Relaxed structures: R-3m MgAl2Se4(0001) on F-43m CdTe(110)

12 cells of MgAl2Se4(0001) on 5 of CdTe(110), with [2-1-10] along [1-11]; the film is strained by −0.7% and −2.7% in the plane and +1.4% along its normal. The learned potential PET-MAD placed the film on the substrate, for up to three pairs of terminations. DFT then relaxed up to 6 Å on each side of the interface, with the rest of the substrate held and the rest of the film rigid, and the same atoms of each slab alone.

The strained slab of R-3m MgAl2Se4(0001) alone (48 Al, 24 Mg and 96 Se atoms), relaxed in r2SCAN+rVV10:
168
Lattice="-9.2304 6.5269 0 -4.6152 -13.0538 0 0 0 35.84" pbc="T T F"
Se -5.988 -11.171 6.581
Se -9.067 -8.997 6.581
Se -5.607 -7.364 6.582
Se -12.145 -6.824 6.58
Se -2.143 -5.733 6.579
Se -8.684 -5.187 6.579
Se -5.221 -3.561 6.582
Se -11.761 -3.016 6.579
Se -1.759 -1.922 6.578
Se -8.305 -1.379 6.582
Se -4.835 0.249 6.584
Se -7.92 2.426 6.581
Al -4.713 -9.366 7.668
Al -7.793 -7.192 7.666
Al -4.327 -5.563 7.667
Al -10.871 -5.018 7.668
Al -7.408 -3.384 7.666
Al -3.944 -1.756 7.666
Al -10.491 -1.21 7.666
Al -0.483 -0.122 7.665
Al -7.023 0.424 7.666
Al -3.559 2.055 7.667
Al -10.104 2.599 7.665
Al -6.638 4.227 7.666
Se -4.752 -9.41 9.949
Se -7.829 -7.234 9.948
Se -4.367 -5.603 9.949
Se -10.906 -5.059 9.949
Se -7.444 -3.428 9.948
Se -3.982 -1.796 9.948
Se -10.521 -1.251 9.948
Se -0.521 -0.164 9.948
Se -7.06 0.381 9.948
Se -3.598 2.012 9.948
Se -10.136 2.556 9.948
Se -6.675 4.187 9.949
Mg -6.025 -11.21 11.408
Mg -9.102 -9.034 11.408
Mg -5.64 -7.402 11.408
Mg -12.178 -6.858 11.408
Mg -2.179 -5.771 11.408
Mg -8.717 -5.227 11.408
Mg -5.256 -3.595 11.408
Mg -11.794 -3.051 11.408
Mg -1.794 -1.963 11.408
Mg -8.332 -1.419 11.408
Mg -4.871 0.212 11.408
Mg -7.948 2.388 11.408
Se -6.912 -9.2 12.866
Se -3.45 -7.568 12.866
Se -9.989 -7.024 12.866
Se -6.527 -5.392 12.866
Se -13.065 -4.848 12.866
Se -3.066 -3.76 12.866
Se -9.604 -3.217 12.866
Se -6.143 -1.585 12.866
Se -2.681 0.047 12.866
Se -9.219 0.591 12.866
Se -5.758 2.222 12.866
Se -8.835 4.398 12.866
Al -6.93 -9.221 15.149
Al -3.468 -7.589 15.149
Al -10.007 -7.045 15.149
Al -6.545 -5.413 15.149
Al -13.083 -4.869 15.149
Al -3.084 -3.782 15.149
Al -9.622 -3.238 15.149
Al -6.161 -1.606 15.149
Al -2.699 0.026 15.149
Al -9.237 0.57 15.149
Al -5.776 2.201 15.149
Al -8.853 4.377 15.149
Se -6.039 -11.226 16.233
Se -9.116 -9.051 16.233
Se -5.654 -7.419 16.233
Se -12.193 -6.875 16.233
Se -2.193 -5.787 16.233
Se -8.731 -5.243 16.233
Se -5.27 -3.612 16.233
Se -11.808 -3.068 16.233
Se -1.808 -1.98 16.233
Se -8.347 -1.436 16.233
Se -4.885 0.196 16.233
Se -7.962 2.371 16.233
Se -6.914 -9.2 19.619
Se -3.452 -7.568 19.619
Se -9.991 -7.024 19.619
Se -6.529 -5.393 19.619
Se -13.068 -4.849 19.619
Se -3.068 -3.761 19.619
Se -9.606 -3.217 19.619
Se -6.145 -1.585 19.619
Se -2.683 0.046 19.619
Se -9.222 0.59 19.619
Se -5.76 2.222 19.619
Se -8.837 4.398 19.619
Al -6.023 -11.204 20.702
Al -9.1 -9.028 20.702
Al -5.639 -7.397 20.702
Al -12.177 -6.853 20.702
Al -2.177 -5.765 20.702
Al -8.716 -5.221 20.702
Al -5.254 -3.589 20.702
Al -11.793 -3.045 20.702
Al -1.793 -1.958 20.702
Al -8.331 -1.414 20.702
Al -4.87 0.218 20.702
Al -7.946 2.394 20.702
Se -6.035 -11.224 22.985
Se -9.112 -9.049 22.985
Se -5.651 -7.417 22.985
Se -12.189 -6.873 22.985
Se -2.189 -5.785 22.985
Se -8.727 -5.241 22.985
Se -5.266 -3.61 22.985
Se -11.804 -3.066 22.985
Se -1.805 -1.978 22.985
Se -8.343 -1.434 22.985
Se -4.881 0.198 22.985
Se -7.958 2.373 22.985
Mg -6.922 -9.215 24.442
Mg -3.461 -7.583 24.442
Mg -9.999 -7.04 24.442
Mg -6.538 -5.408 24.442
Mg -13.076 -4.864 24.442
Mg -3.076 -3.776 24.442
Mg -9.614 -3.232 24.442
Mg -6.153 -1.601 24.442
Mg -2.692 0.031 24.442
Mg -9.23 0.575 24.442
Mg -5.769 2.207 24.442
Mg -8.845 4.382 24.442
Se -4.734 -9.382 25.896
Se -7.811 -7.206 25.896
Se -4.349 -5.574 25.896
Se -10.888 -5.03 25.896
Se -7.426 -3.399 25.896
Se -3.965 -1.767 25.896
Se -10.503 -1.223 25.896
Se -0.503 -0.135 25.896
Se -7.042 0.409 25.896
Se -3.58 2.04 25.896
Se -10.118 2.584 25.896
Se -6.657 4.216 25.896
Al -4.79 -9.432 28.172
Al -7.867 -7.257 28.172
Al -4.405 -5.625 28.172
Al -10.944 -5.081 28.172
Al -7.482 -3.449 28.172
Al -4.021 -1.818 28.172
Al -10.559 -1.274 28.172
Al -0.559 -0.186 28.172
Al -7.098 0.358 28.172
Al -3.636 1.99 28.172
Al -10.174 2.534 28.172
Al -6.713 4.165 28.172
Se -6.976 -9.261 29.26
Se -3.515 -7.629 29.26
Se -10.053 -7.085 29.26
Se -6.592 -5.454 29.26
Se -13.13 -4.91 29.26
Se -3.131 -3.822 29.26
Se -9.669 -3.278 29.26
Se -6.207 -1.646 29.26
Se -2.746 -0.015 29.26
Se -9.284 0.529 29.26
Se -5.823 2.161 29.26
Se -8.899 4.337 29.26
